Relaxed surfaces of AlTaNb6 (I4/mmm)

Miller indices refer to the conventional cell with roughly a = 6.6 Å, c = 6.6 Å. A slab's termination, or an adsorbate's site, needn't be the most stable one. Unless it was free, the lattice is the bulk crystal's, which may come from another functional.

A (101) slab (3 Al, 18 Nb and 3 Ta atoms), relaxed in r2SCAN with the first 8 atoms held:
24
Lattice="5.6948 0 0 -1.9053 5.3666 0 0 0 26.5297" pbc="T T F"
Nb -0.932 2.668 12.102
Nb 1.916 2.668 12.102
Al -1.884 5.352 12.102
Nb 0.963 5.352 12.102
Nb 0.974 1.323 14.428
Nb 3.821 1.323 14.428
Ta 0.021 4.006 14.428
Nb 2.868 4.006 14.428
Al 1.924 2.663 7.456
Nb -1.895 5.359 7.482
Nb -0.927 2.681 7.62
Nb 0.953 5.343 7.62
Nb 0.945 1.299 9.75
Nb 2.881 4.042 9.75
Ta 3.807 1.333 9.779
Nb 0.019 4.007 9.777
Nb -0.926 2.666 16.74
Nb 0.967 5.347 16.74
Al 1.923 2.663 16.78
Nb -1.877 5.346 16.763
Ta 3.76 1.366 18.947
Nb 0.921 1.252 18.997
Nb 0.065 3.976 18.985
Nb 2.918 4.08 18.997

A (110) slab (3 Al, 18 Nb and 3 Ta atoms), relaxed in r2SCAN with the first 8 atoms held:
24
Lattice="5.6948 0 0 -1.8842 5.374 0 0 0 26.5136" pbc="T T F"
Ta 0 0 12.095
Nb 2.847 0 12.095
Nb -0.942 2.687 12.095
Al 1.905 2.687 12.095
Nb 0.953 1.344 14.418
Nb 3.8 1.344 14.418
Nb 0.011 4.031 14.418
Nb 2.858 4.031 14.418
Al 0 0 7.456
Ta 1.905 2.687 7.505
Nb 2.847 0 7.62
Nb -0.942 2.687 7.62
Nb 3.808 1.338 9.775
Nb 0.973 1.372 9.752
Nb 0.002 4.036 9.775
Nb 2.837 4.002 9.752
Nb 2.847 0 16.725
Nb -0.942 2.687 16.725
Al 0 0 16.769
Ta 1.905 2.687 16.754
Nb 3.853 1.306 18.946
Nb -0.042 4.068 18.946
Nb 0.998 1.407 18.985
Nb 2.813 3.967 18.985

A (001) slab (4 Al, 24 Nb and 4 Ta atoms), relaxed in r2SCAN with the first 16 atoms held:
32
Lattice="6.5697 0 0 0 6.5697 0 0 0 26.4288" pbc="T T F"
Ta 0 0 10.744
Nb 3.285 0 10.744
Nb 0 3.285 10.744
Al 3.285 3.285 10.744
Nb 1.642 1.642 12.391
Nb 4.927 1.642 12.391
Nb 1.642 4.927 12.391
Nb 4.927 4.927 12.391
Al 0 0 14.038
Nb 3.285 0 14.038
Nb 0 3.285 14.038
Ta 3.285 3.285 14.038
Nb 1.642 1.642 15.685
Nb 4.927 1.642 15.685
Nb 1.642 4.927 15.685
Nb 4.927 4.927 15.685
Al 0 0 7.561
Nb 3.285 0 7.585
Nb 0 3.285 7.585
Ta 3.285 3.285 7.799
Nb 1.634 1.634 9.093
Nb 4.935 1.634 9.093
Nb 1.634 4.935 9.093
Nb 4.935 4.935 9.093
Ta 0 0 17.208
Nb 3.285 0 17.384
Nb 0 3.285 17.384
Al 3.285 3.285 17.414
Nb 1.494 1.494 18.873
Nb 5.076 1.494 18.873
Nb 1.494 5.076 18.873
Nb 5.076 5.076 18.873

A (100) slab (4 Al, 24 Nb and 4 Ta atoms), relaxed in r2SCAN with the first 16 atoms held:
32
Lattice="6.5697 0 0 0 6.5879 0 0 0 26.3969" pbc="T T F"
Nb 0 0 10.735
Ta 3.285 0 10.735
Nb 0 3.294 10.735
Al 3.285 3.294 10.735
Nb 1.642 1.647 12.377
Nb 4.927 1.647 12.377
Nb 1.642 4.941 12.377
Nb 4.927 4.941 12.377
Al 0 0 14.02
Nb 3.285 0 14.02
Ta 0 3.294 14.02
Nb 3.285 3.294 14.02
Nb 1.642 1.647 15.662
Nb 4.927 1.647 15.662
Nb 1.642 4.941 15.662
Nb 4.927 4.941 15.662
Al 0 0 7.546
Nb 3.285 0 7.606
Ta 0 3.294 7.624
Nb 3.285 3.294 7.77
Nb 1.636 1.638 9.084
Nb 4.934 1.638 9.084
Nb 1.636 4.95 9.084
Nb 4.934 4.95 9.084
Nb 0 0 17.197
Ta 3.285 0 17.345
Nb 0 3.294 17.344
Al 3.285 3.294 17.381
Nb 1.495 1.504 18.833
Nb 5.075 1.504 18.833
Nb 1.495 5.083 18.833
Nb 5.075 5.083 18.833

A (213) slab (6 Al, 36 Nb and 6 Ta atoms), relaxed in r2SCAN with the first 16 atoms held:
48
Lattice="5.6948 0 0 -1.9053 14.193 0 0 0 24.5742" pbc="T T F"
Nb 0.963 3.544 10.968
Ta 3.811 3.544 10.968
Nb 0.011 10.641 10.968
Nb 2.858 10.641 10.968
Nb 1.916 1.009 11.847
Nb 4.763 1.009 11.847
Nb 0.963 8.105 11.847
Al 3.811 8.105 11.847
Nb 1.916 5.57 12.727
Nb 4.763 5.57 12.727
Nb 0.963 12.667 12.727
Ta 3.811 12.667 12.727
Al 0.021 3.035 13.606
Nb 2.868 3.035 13.606
Nb -0.932 10.132 13.606
Nb 1.916 10.132 13.606
Nb 2.957 13.683 7.618
Nb 3.612 6.47 7.685
Nb 0.663 6.669 7.664
Ta 0.201 13.606 7.766
Al 1.863 4.117 8.313
Nb 4.712 4.137 8.408
Nb 0.95 11.142 8.36
Nb 3.752 11.274 8.351
Nb 0.114 1.572 9.133
Nb 3.002 1.552 9.189
Nb -0.922 8.68 9.177
Ta 1.892 8.653 9.194
Nb -0.046 6.124 10.138
Nb 2.815 6.096 10.135
Nb -0.933 13.188 10.127
Al 1.896 13.156 10.109
Nb 0.964 0.493 14.449
Nb 3.835 0.538 14.438
Ta 0.048 7.579 14.441
Nb 2.937 7.588 14.462
Nb 2.795 12.107 15.345
Nb 0.911 5.024 15.441
Nb 3.804 5.031 15.406
Al -0.092 12.159 15.384
Nb 0.937 9.613 16.112
Ta 1.892 2.47 16.151
Nb 3.836 9.558 16.232
Nb 4.737 2.471 16.253
Nb 0.044 0.024 16.914
Nb 3.026 0.043 16.872
Nb -0.846 7.128 16.869
Al 1.981 7.145 16.961

A (301) slab (5 Al, 30 Nb and 5 Ta atoms), relaxed in r2SCAN with the first 16 atoms held:
40
Lattice="6.5697 0 0 -3.2848 10.4135 0 0 0 24.2514" pbc="T T F"
Nb 1.642 1.028 10.567
Nb 4.927 1.028 10.567
Nb 0 6.234 10.567
Al 3.285 6.234 10.567
Nb 0 3.109 11.606
Ta 3.285 3.109 11.606
Nb -1.642 8.315 11.606
Nb 1.642 8.315 11.606
Nb 1.642 5.189 12.645
Nb 4.927 5.189 12.645
Al 0 10.396 12.645
Nb 3.285 10.396 12.645
Nb 1.642 2.064 13.684
Nb 4.927 2.064 13.684
Ta 0 7.27 13.684
Nb 3.285 7.27 13.684
Ta 0 5.104 7.657
Nb -1.595 10.328 7.719
Nb 1.595 10.328 7.719
Nb 3.285 5.299 7.774
Al 0 2.084 8.422
Nb 3.285 2.004 8.454
Nb -1.602 7.244 8.493
Nb 1.602 7.244 8.493
Nb 1.628 4.157 9.535
Nb 4.942 4.157 9.535
Ta 3.285 9.319 9.521
Nb 0 9.359 9.584
Al 0 4.135 14.684
Nb 3.285 4.143 14.73
Nb -1.661 9.381 14.73
Nb 1.661 9.381 14.73
Nb 3.285 1.061 15.748
Ta 0 1.209 15.757
Nb -1.603 6.285 15.781
Nb 1.603 6.285 15.781
Nb 1.73 3.126 16.603
Nb 4.84 3.126 16.603
Nb 0 8.328 16.565
Al 3.285 8.313 16.622

A (310) slab (5 Al, 30 Nb and 5 Ta atoms), relaxed in r2SCAN with the first 16 atoms held:
40
Lattice="6.5879 0 0 -3.2939 10.3875 0 0 0 24.2488" pbc="T T F"
Al 0 2.078 10.566
Ta 3.294 2.078 10.566
Nb -1.647 7.271 10.566
Nb 1.647 7.271 10.566
Nb 1.647 4.155 11.605
Nb 4.941 4.155 11.605
Nb 0 9.349 11.605
Nb 3.294 9.349 11.605
Nb 1.647 1.039 12.644
Nb 4.941 1.039 12.644
Ta 0 6.233 12.644
Al 3.294 6.233 12.644
Nb 0 3.116 13.683
Nb 3.294 3.116 13.683
Nb -1.647 8.31 13.683
Nb 1.647 8.31 13.683
Nb 3.294 0.959 7.648
Nb -1.69 6.154 7.733
Nb 1.69 6.154 7.733
Nb 0 1.123 7.793
Al 0 8.314 8.436
Nb 1.683 3.088 8.497
Nb 4.905 3.088 8.497
Ta 3.294 8.254 8.485
Nb 1.665 0.008 9.535
Nb 4.923 0.008 9.535
Nb 0 5.159 9.511
Nb 3.294 5.19 9.586
Nb -1.622 5.227 14.735
Nb 1.622 5.227 14.735
Al 0 10.373 14.68
Ta 3.294 10.385 14.725
Nb 3.294 7.318 15.747
Nb 1.691 2.128 15.778
Nb 4.897 2.128 15.778
Nb 0 7.495 15.781
Al 0 4.134 16.625
Ta 3.294 4.201 16.555
Nb -1.719 9.379 16.618
Nb 1.719 9.379 16.618

A (312) slab (6 Al, 36 Nb and 6 Ta atoms), relaxed in r2SCAN with the first 16 atoms held:
48
Lattice="5.6948 0 0 1.9263 14.207 0 0 0 24.5646" pbc="T T F"
Nb 2.847 6.076 10.964
Al 5.695 6.076 10.964
Ta 3.811 13.179 10.964
Nb 6.658 13.179 10.964
Nb 2.837 1.508 11.843
Nb 5.684 1.508 11.843
Nb 3.8 8.611 11.843
Nb 6.647 8.611 11.843
Nb 0.942 4.043 12.722
Ta 3.789 4.043 12.722
Al 1.905 11.147 12.722
Nb 4.753 11.147 12.722
Nb 1.895 6.578 13.6
Nb 4.742 6.578 13.6
Nb 2.858 13.682 13.6
Nb 5.705 13.682 13.6
Al 3.699 10.164 7.612
Nb 2.737 3.114 7.68
Ta 5.664 3.051 7.697
Nb 6.533 10.162 7.732
Nb 0.976 5.51 8.319
Nb 1.9 12.605 8.349
Nb 3.822 5.526 8.38
Nb 4.797 12.645 8.448
Nb 4.786 8.041 9.121
Nb 1.013 0.953 9.225
Al 3.894 1.002 9.174
Ta 1.906 8.069 9.199
Nb 4.748 3.529 10.133
Nb 1.892 3.575 10.127
Nb 2.782 10.639 10.115
Nb 5.672 10.625 10.136
Al 1.897 1.987 14.449
Nb 2.884 9.132 14.439
Ta 5.744 9.164 14.433
Nb 4.724 2.026 14.454
Nb 2.706 4.566 15.381
Nb 5.593 4.598 15.409
Nb 3.829 11.695 15.403
Nb 6.626 11.705 15.404
Nb 0.982 7.145 16.141
Ta 0.031 0.103 16.167
Nb 4.775 14.192 16.215
Al 3.843 7.149 16.25
Nb 3.566 2.426 16.835
Nb 0.884 2.543 16.944
Nb 2.042 9.468 16.876
Nb 5.018 9.704 16.935

A (103) slab (5 Al, 30 Nb and 5 Ta atoms), relaxed in r2SCAN with the first 16 atoms held:
40
Lattice="6.5697 0 0 -3.2848 10.3904 0 0 0 24.2721" pbc="T T F"
Nb 1.642 3.107 10.574
Nb 4.927 3.107 10.574
Nb 0 8.302 10.574
Al 3.285 8.302 10.574
Nb 0 1.027 11.615
Ta 3.285 1.027 11.615
Nb -1.642 6.222 11.615
Nb 1.642 6.222 11.615
Al 0 4.142 12.657
Nb 3.285 4.142 12.657
Nb -1.642 9.338 12.657
Nb 1.642 9.338 12.657
Nb 1.642 2.063 13.698
Nb 4.927 2.063 13.698
Nb 0 7.258 13.698
Ta 3.285 7.258 13.698
Nb 0 9.44 7.615
Nb 1.599 4.22 7.719
Nb 4.97 4.22 7.719
Ta 3.285 9.25 7.809
Nb 0 2.132 8.449
Al 3.285 2.061 8.444
Nb -1.588 7.29 8.509
Nb 1.588 7.29 8.509
Nb 3.285 5.217 9.503
Nb -1.62 10.369 9.539
Nb 1.62 10.369 9.539
Ta 0 5.179 9.605
Nb 1.664 5.145 14.741
Nb 4.906 5.145 14.741
Al 0 10.382 14.691
Nb 3.285 10.363 14.754
Ta 0 3.064 15.745
Nb 3.285 2.863 15.808
Nb -1.57 8.21 15.794
Nb 1.57 8.21 15.794
Nb 1.555 0.972 16.625
Nb 5.014 0.972 16.625
Nb 0 6.113 16.609
Al 3.285 6.223 16.629
